Relaxed structures: amorphous Si81Ba19 oxynitride with 77% N

A learned potential made each cell by melting and quenching, and DFT then relaxed it at 0 K.

A cell of the glass, with its volume free (Ba8N42O13Si34), relaxed in r2SCAN+rVV10:
97
Lattice="10.9298 0 0 0 10.9298 0 0 0 10.9298" pbc="T T T"
N 7.933 10.261 0.083
Si 6.304 10.644 0.135
Si 2.495 1.701 0.232
Si 5.938 5.1 0.213
Si 3.913 3.622 0.444
N 7.366 4.552 0.92
Si 0.253 10.869 0.919
Ba 0.955 5.547 1.09
N 4 2.071 1.193
N 4.46 5.077 1.251
N 1.474 1.007 1.504
Ba 3.402 9.228 1.455
N 5.886 0.166 1.762
Ba 8.472 1.237 2.089
Ba 8.382 7.674 2.153
N 10.374 10.153 2.209
Si 5.058 1.529 2.447
Si 7.09 4.139 2.51
Si 3.98 5.769 2.682
O 2.813 6.834 2.661
O 10.04 5.651 2.782
N 0.049 3.055 2.95
Si 1.158 1.844 3.14
N 6.165 2.722 3.131
O 6.457 5.538 3.262
N 5.596 8.586 3.255
Si 5.903 10.258 3.313
N 8.364 3.602 3.537
Si 9.962 4.259 3.617
N 4.577 0.47 3.812
Si 10.775 10.119 3.781
N 2.595 2.288 3.942
N 7.379 10.67 4.019
N 4.155 4.879 4.074
O 10.538 8.677 4.449
N 0.702 0.451 4.459
Si 7.277 2.849 4.684
Si 5.73 5.257 4.735
Si 3.168 3.681 4.799
N 7.859 7.901 4.831
Si 6.194 8.113 4.791
Si 3.672 1.327 4.974
N 10.194 4.601 5.299
Ba 1.677 7.079 5.323
O 4.312 2.741 5.561
N 6.593 4.109 5.633
N 5.521 6.703 5.553
Si 9.254 8.301 5.603
Si 7.721 10.896 5.609
N 2.054 4.447 5.742
N 7.936 1.718 5.828
O 5.395 9.176 5.828
Si 1.133 0.825 6.185
Si 0.546 3.897 6.153
N 9.113 9.978 6.206
N 2.823 0.748 6.385
O 0.458 2.301 6.435
N 10.01 7.2 6.62
Si 9.721 5.55 6.693
N 6.679 10.912 7.107
Si 5.047 6.8 7.188
Si 6.92 4.378 7.307
N 3.355 6.938 7.343
Si 5.56 9.647 7.375
Si 7.529 1.442 7.53
N 0.569 10.866 7.54
O 0.101 4.71 7.576
N 8.399 5.077 7.625
Si 9.851 10.488 7.656
O 5.627 5.337 7.796
Si 3.512 0.798 8.075
O 4.198 10.224 8.057
N 5.726 8.079 8.201
N 4.388 2.13 8.325
N 6.978 2.892 8.275
Ba 3.016 4.321 8.294
N 8.896 0.854 8.448
N 1.414 8.606 8.644
Si 2.805 7.71 8.702
Ba 8.276 7.365 8.985
N 9.841 9.528 9.091
Si 1.358 10.326 9.099
Si 5.644 2.449 9.321
N 2.425 0.682 9.531
Ba 9.546 3.484 9.476
Si 5.169 7.91 9.926
Si 0.115 8.416 9.899
Si 9.028 10.818 9.942
N 3.558 7.385 10.123
O 6.185 1.175 10.211
N 5.191 3.855 10.212
O 6.142 6.627 10.531
N 10.447 7.028 10.518
N 5.344 9.35 10.691
N 0.898 9.757 10.749
N 2.32 3.376 10.768
O 10.131 0.832 10.855

A cell of the glass, with its volume free (Ba9N44O13Si35), relaxed in r2SCAN+rVV10:
101
Lattice="11.0259 0 0 0 11.0259 0 0 0 11.0259" pbc="T T T"
Si 0.466 3.92 0.052
N 5.06 5.522 0.239
N 6.806 10.51 0.179
N 1.546 1.116 0.393
N 1.917 4.671 0.362
O 3.119 7.287 0.371
Si 4.838 7.418 0.449
Ba 8.126 2.357 0.489
N 9.182 7.228 0.45
Si 7.614 6.541 0.651
N 4.621 9.294 0.852
N 10.027 0.262 1.074
Si 10.71 7.389 1.23
N 6.374 7.507 1.4
Si 0.229 1.369 1.56
N 5.637 3.036 1.588
N 10.988 3.169 1.58
Si 5.874 10.303 1.599
Si 5.675 4.725 1.662
N 7.497 5.137 1.652
O 4.965 0.584 2.12
Ba 2.58 9.977 2.112
N 0.061 8.752 2.202
N 0.274 6.219 2.412
Ba 2.975 3.26 2.544
Si 10.284 10.322 2.466
N 7.518 1.27 2.804
Si 5.915 1.886 2.809
Si 0.024 4.521 2.863
N 4.599 5.311 2.856
Si 6.737 7.955 3.016
N 6.507 9.674 3.098
N 0.365 0.52 3.199
Si 8.153 5.469 3.209
N 8.334 7.242 3.344
O 9.519 4.601 3.474
Si 0.64 7.571 3.456
N 9.121 9.964 3.656
Si 7.649 10.897 3.709
O 0.974 3.945 4.003
Si 5.432 5.661 4.207
N 2.041 8.13 4.243
N 7.027 4.788 4.251
O 2.716 0.685 4.377
N 5.291 2.15 4.35
N 5.918 7.314 4.433
Si 9.097 8.381 4.429
Si 1.195 0.4 4.75
N 10.615 7.768 4.842
Ba 9.389 2.55 5.176
Ba 4.469 9.825 5.189
N 7.37 0.37 5.368
Si 1.011 8.43 5.586
Si 6.125 1.646 5.705
O 5.123 5.065 5.742
N 8.044 8.701 5.76
Si 6.735 4.622 5.914
N 1.04 10.102 5.924
O 0.582 1.405 5.997
Si 6.822 7.503 5.99
Ba 3.127 2.818 6.061
Si 8.097 10.288 6.521
N 6.887 3.062 6.557
N 7.638 5.969 6.611
N 5.104 0.946 6.849
O 2.606 5.372 6.793
O 1.228 7.651 7.034
N 5.577 8.072 6.967
Si 0.141 0.075 7.069
N 9.55 10.842 7.111
N 10.89 5.102 7.49
Si 1.295 6.076 7.549
Si 9.064 5.728 7.614
O 7.061 10.14 7.805
Si 5.944 0.319 8.15
N 8.829 3.889 8.094
Si 7.292 3.023 8.27
Si 3.454 5.137 8.259
Si 5.442 7.363 8.395
O 3.419 3.568 8.508
N 5.032 5.757 8.514
N 0.849 0.162 8.64
O 7.209 1.402 8.643
N 9.399 7.046 8.608
Si 10.381 4.004 8.792
N 2.257 6.161 9.021
Ba 2.502 9.096 9.134
N 4.787 10.776 9.245
N 6.41 3.604 9.555
N 0.256 2.785 9.658
Ba 8.977 9.814 9.77
Si 0.881 1.245 9.876
Si 5.951 5.146 9.869
N 5.315 8.106 9.862
O 7.266 6.151 10.105
Si 10.048 6.572 10.068
N 10.269 4.878 10.292
Ba 4.282 2.174 10.416
Si 5.477 9.773 10.396
Si 2.007 6.221 10.743
N 0.544 7.24 10.756

A cell of the glass, with its volume free (Ba8N46O13Si37), relaxed in r2SCAN+rVV10:
104
Lattice="11.1572 0 0 0 11.1572 0 0 0 11.1572" pbc="T T T"
N 4.025 6.411 0.05
Si 7.562 3.731 0.122
N 10.825 1.293 0.441
N 1.593 3.398 0.368
N 8.64 8.046 0.354
O 5.876 1.042 0.505
O 3.36 1.586 0.479
Si 4.376 0.335 0.716
Si 1.568 1.756 0.713
Si 8.287 6.503 0.919
Ba 4.371 3.84 0.96
Ba 2.171 8.798 0.976
N 6.56 6.371 1.132
Ba 11.122 5.115 1.365
N 7.121 3.685 1.782
N 3.948 10.784 2.187
N 1.61 1.361 2.402
Ba 8.25 1.369 2.429
Si 7.167 5.255 2.47
N 8.747 6.001 2.464
O 1.27 6.912 2.518
O 10.429 3.138 2.949
Ba 5.918 8.627 2.945
Si 3.129 0.757 3.178
Si 0.421 2.138 3.425
O 6.681 11.006 3.746
N 4.072 2.1 3.856
Si 1.737 7.368 3.947
N 6.591 5.621 4.018
N 3.42 7.931 4.14
O 9.598 9.6 4.447
N 1.084 8.836 4.545
N 10.879 0.968 4.597
N 2.52 11.147 4.637
N 1.473 2.761 4.676
Si 5.705 4.443 4.718
N 4.003 4.83 4.71
Ba 9.345 4.888 4.734
Si 3.099 3.252 4.829
Si 2.62 9.46 4.988
N 6.336 2.995 5.165
N 1.856 6.247 5.289
Si 3.614 6.474 5.252
Si 6.704 10.748 5.322
Si 9.815 11.001 5.312
Si 1.339 1.101 5.38
Si 5.02 1.927 5.419
Si 10.753 8.827 5.359
N 6.24 9.144 5.647
O 8.279 0.244 5.736
N 10.377 7.23 5.724
N 5.637 0.583 6.294
N 3.66 2.596 6.314
Si 0.638 6.595 6.422
N 4.724 6.995 6.519
N 3.215 9.195 6.553
N 10.708 10.195 6.581
Si 4.924 8.785 6.656
N 1.296 1.198 7.032
Ba 8.039 7.62 7.197
Ba 7.901 2.294 7.421
O 5.889 4.668 7.456
O 0.202 5.394 7.479
Si 2.73 2.11 7.68
N 1.17 7.6 7.736
Si 0.373 11.153 7.829
Si 4.984 5.974 7.866
Si 5.297 0.22 7.997
Si 2.328 8.79 7.996
N 5.285 9.595 8.164
N 8.38 4.884 8.27
N 3.733 0.881 8.417
O 3.585 5.539 8.498
N 1.633 10.214 8.625
N 2.154 3.124 8.791
Si 0.536 6.409 8.787
N 6.566 0.762 8.932
Si 6.797 4.857 8.909
N 10.504 0.69 9.107
N 6.078 6.454 9.16
N 3.313 8.099 9.279
O 8.556 8.99 9.301
Si 2.796 0.001 9.519
Si 9.461 5.073 9.548
N 10.203 6.745 9.532
Si 4.701 9.113 9.698
N 10.61 3.722 9.793
Si 3.106 6.402 9.812
Si 1.295 3.869 9.929
N 1.52 5.726 9.983
N 6.3 3.896 10.175
Si 10.051 2.107 10.265
Si 9.827 8.295 10.257
Si 7.071 0.915 10.482
N 3.97 10.405 10.546
Si 11.085 11.049 10.561
O 1.621 0.367 10.694
N 8.325 2.173 10.705
Si 7.568 9.112 10.665
N 5.946 8.549 10.762
N 10.983 9.391 10.753
Si 5.64 6.782 10.893
N 8.662 5.124 11.05
O 7.752 10.666 11.132

A cell of the glass, with its volume free (Ba8N42O13Si34), relaxed in r2SCAN+rVV10:
97
Lattice="10.9643 0 0 0 10.9643 0 0 0 10.9643" pbc="T T T"
N 2.092 3.281 0.287
O 6.32 5.064 0.344
N 4.281 6.941 0.349
Si 3.879 10.875 0.268
Si 3.782 3.063 0.361
N 10.855 10.878 0.433
N 7.858 10.959 0.586
O 10.381 7.193 0.695
Ba 1.956 7.855 0.742
Si 7.554 6.102 0.783
N 4.731 9.698 1.224
O 2.702 0.485 1.306
O 10.776 2.672 1.349
N 6.938 7.537 1.338
Si 5.293 7.796 1.385
Si 1.15 3.659 1.628
N 8.747 5.189 1.589
Si 10.791 1.012 1.664
O 4.433 3.209 1.873
Si 10.129 6.069 1.924
N 0.701 5.278 2.034
Ba 7.34 2.739 2.062
O 9.409 0.74 2.529
Si 4.315 9.487 2.849
Ba 7.943 9.465 2.843
Si 2.44 0.423 2.943
N 4.673 7.812 3.026
N 0.815 0.854 3.086
N 2.056 3.492 3.111
O 10.034 7.211 3.154
N 2.651 9.733 3.337
Si 3.703 2.977 3.382
N 3.793 1.247 3.729
Si 1.447 5.033 3.682
Si 10.286 0.59 3.958
N 5.383 9.925 4.117
N 6.79 1.597 4.406
N 10.84 5.093 4.501
N 2.489 5.981 4.499
N 9.689 2.017 4.64
Si 5.418 0.596 4.695
O 4.364 3.623 4.672
Si 10.401 6.793 4.699
Si 5.011 8.205 4.691
N 9.898 10.128 4.672
Si 2.236 9.312 4.956
Si 10.26 3.569 5.058
N 0.671 8.024 5.327
Si 8.091 2.137 5.38
N 6.138 7.453 5.64
N 3.446 8.266 5.587
N 8.685 3.821 5.767
N 9.101 6.695 5.79
Si 2.157 6.972 5.788
O 0.688 3.186 5.921
Si 10.938 9.722 5.905
N 1.525 10.458 5.957
Ba 2.939 1.832 6.349
N 5.143 0.376 6.359
Si 7.569 7.195 6.411
Ba 4.726 5.07 6.643
Si 8.98 5.17 6.741
N 7.914 1.29 6.905
N 2.015 6.425 7.343
Si 6.249 1.052 7.398
N 7.494 5.65 7.433
N 10.034 10.091 7.406
Si 0.385 3.371 7.522
O 10.467 1.945 7.721
N 10.421 4.834 7.711
Si 9.31 0.741 7.76
O 5.407 2.519 7.944
N 7.774 8.148 7.889
Ba 4.746 9.026 8.125
Si 0.679 6.159 8.341
Si 9.387 8.776 8.309
N 1.757 3.23 8.465
N 10.498 7.437 8.666
Si 7.337 6.655 8.798
N 6.179 0.371 8.992
O 5.724 6.461 9.138
Ba 1.309 0.634 9.403
N 9.008 0.694 9.407
Si 5.537 1.985 9.532
Si 2.175 4.271 9.775
N 1.199 5.621 9.87
N 9.252 9.035 10.005
O 3.231 10.054 9.995
Ba 9.29 3.691 10.101
N 4.031 4.317 10.086
N 8.328 6.359 10.14
Si 7.441 0.819 10.154
Si 9.696 7.419 10.222
N 6.925 2.451 10.359
Si 5.006 5.692 10.506
N 4.247 1.557 10.593
Si 9.319 10.545 10.755

A cell of the glass, with its volume free (Ba8N42O13Si34), relaxed in r2SCAN+rVV10:
97
Lattice="10.9481 0 0 0 10.9481 0 0 0 10.9481" pbc="T T T"
Si 10.348 3.998 0.233
N 7.78 0.957 0.287
N 2.94 1.568 0.296
Si 2.402 3.272 0.4
Si 6.523 10.699 0.432
N 9.002 7.27 0.452
Si 7.915 5.763 0.585
N 0.838 3.39 1
Ba 2.765 7.123 1.005
Si 8.979 1.767 1.247
N 9.23 4.747 1.298
O 3.464 3.956 1.427
N 5.139 7.722 1.422
Si 2.546 0.686 1.732
N 2.271 10.042 1.74
N 10.526 1.099 1.791
O 6.886 5.688 1.874
N 10.592 9.258 1.876
Si 9.447 7.926 1.996
N 6.093 10.705 2.079
Ba 5.811 2.456 2.32
Si 0.549 2.41 2.395
Si 5.744 6.678 2.591
N 8.42 2.557 2.695
Si 10.141 10.677 2.767
Si 9.147 4.106 2.947
O 4.492 5.645 2.879
N 8.031 8.438 2.852
Si 1.188 9.345 2.892
N 2.046 1.74 2.979
Si 3.407 4.487 3.019
N 10.222 6.869 3.111
Si 7.25 9.994 3.059
N 8.595 0.051 3.317
N 1.899 5.212 3.331
N 10.721 3.474 3.467
N 1.86 7.994 3.596
Si 0.908 6.636 3.675
N 3.99 3.289 4.043
N 0.392 10.436 4
Si 8.519 1.538 4.238
N 6.048 7.056 4.213
N 8.546 4.883 4.319
Si 0.854 4.356 4.435
Si 7.414 7.973 4.43
Si 2.844 2.179 4.614
Si 9.501 6.233 4.617
O 6.811 9.568 4.66
O 7.159 1.96 4.96
N 0.218 5.815 5.096
Ba 4.231 9.088 5.25
N 9.787 1.287 5.423
N 1.652 3.248 5.427
Si 0.131 0.237 5.499
Ba 5.962 4.677 5.476
N 8.616 7.443 5.581
N 3.164 0.937 5.685
N 0.961 10.589 6.837
Ba 0.765 7.719 6.979
Si 2.024 3.431 7.057
Ba 9.389 3.629 7.083
Ba 7.827 10.566 7.101
Si 2.35 0.621 7.15
O 3.474 7.544 7.166
O 3.58 3.855 7.377
O 9.854 6.036 7.432
Si 8.499 6.9 7.388
O 5.466 9.825 7.547
N 7.172 5.827 7.612
O 1.085 4.593 7.71
O 1.714 2.035 7.826
N 8.657 8.226 8.478
N 3.275 0.134 8.639
N 7.546 2.043 8.615
Si 3.648 7.072 8.692
Si 4.667 9.929 8.915
Si 3.95 4.114 8.976
N 4.689 5.637 9.026
O 9.533 0.303 9.092
Si 6.438 5.682 9.102
Si 1.335 5.217 9.237
N 2.043 6.732 9.286
N 4.853 2.733 9.53
Si 6.565 2.971 9.54
N 4.433 8.343 9.669
Si 8.65 1.446 9.759
Si 4.015 1.186 9.869
N 2.489 4.062 9.862
O 10.861 4.992 10
Ba 0.629 10.411 10.043
Si 8.143 8.064 10.067
N 7.04 4.417 10.216
N 5.208 0.057 10.255
N 6.865 6.834 10.283
N 9.528 2.584 10.712
N 7.021 9.234 10.7
Si 5.73 8.052 10.868

A cell of the glass, with its volume free (Ba8N44O12Si35), relaxed in r2SCAN+rVV10:
99
Lattice="11.1125 0 0 0 11.1125 0 0 0 11.1125" pbc="T T T"
O 3.451 2.188 0.036
Si 3.819 8.581 0.051
N 10.537 9.991 0.091
N 1.675 0.423 0.212
O 6.141 2.078 0.193
Si 9.596 8.537 0.168
N 4.966 4.531 0.274
N 4.323 6.897 0.26
O 10.86 7.318 0.363
Si 1.161 10 0.461
Si 10.058 5.707 0.735
Si 1.606 4.634 0.826
Si 4.311 5.618 1.475
O 8.741 5.974 1.542
O 3.96 9.149 1.6
N 0.172 5.042 1.708
N 9.005 8.811 1.734
N 2.871 4.769 1.89
Si 10.224 9.991 1.866
N 9.799 2.599 2.101
Ba 7.269 3.819 2.147
N 0.862 9.625 2.234
Ba 3.479 0.543 2.31
Ba 6.479 8.423 2.319
Si 10.811 3.75 2.769
N 5.073 6.055 2.958
N 10.105 11.04 3.155
Si 2.766 3.83 3.322
Si 9.404 1.498 3.353
N 1.203 3.132 3.36
Ba 10.45 7.179 3.472
N 7.743 1.508 3.553
N 3.997 2.735 3.645
Ba 2.826 8.065 3.817
Si 0.539 10.484 3.836
O 10.067 4.639 3.942
N 1.558 0.541 4.48
N 3.033 5.012 4.544
Si 4.722 5.462 4.501
Si 0.872 2.065 4.712
N 6.606 10.067 4.686
Si 7.106 0.62 4.777
N 10.261 1.884 4.845
O 5.9 4.141 4.883
O 0.461 9.206 4.863
Si 4.775 2.678 5.123
N 8.018 5.913 5.175
O 3.825 9.892 5.196
N 5.511 1.185 5.336
Si 9.522 5.05 5.455
Si 5.228 10.543 5.606
O 4.785 6.421 5.861
Si 7.253 4.613 5.961
N 1.418 3.024 6.082
N 8.694 3.658 6.121
Si 2.601 4.321 6.077
N 10.725 6.037 6.097
Ba 8.371 8.344 6.188
Si 9.299 2.064 6.251
N 8.015 0.814 6.369
N 4.053 3.479 6.559
N 2.333 5.885 6.892
Ba 2.084 10.5 7.069
Si 3.874 6.563 7.318
Si 0.674 5.897 7.37
N 5.508 10.534 7.355
O 10.41 1.93 7.49
N 6.528 4.448 7.467
Si 6.945 0.351 7.666
Si 0.797 2.684 7.68
O 3.948 8.161 7.657
Si 4.961 3.99 7.933
N 6.704 8.331 8.144
N 0.573 4.317 8.201
N 8.54 6.088 8.211
Si 5.236 9.097 8.443
N 4.322 5.497 8.623
N 0.302 7.061 8.73
N 1.638 1.693 8.754
Si 7.55 4.777 8.866
Si 7.48 7.263 9.105
N 7.374 0.733 9.181
N 5.221 2.847 9.16
Si 9.814 6.519 9.212
Si 6.804 2.212 9.706
N 7.983 3.399 9.693
Si 0.587 4.53 9.843
N 6.693 5.993 9.897
N 8.898 7.84 9.943
N 4.698 9.338 9.986
Si 5.041 5.825 10.192
N 10.132 5.162 10.263
Si 1.134 7.258 10.32
Si 1.981 1.795 10.418
Ba 9.879 1.592 10.461
N 1.701 5.691 10.581
Si 4.813 2.948 10.809
N 2.009 8.621 10.826
N 1.114 3.278 10.918
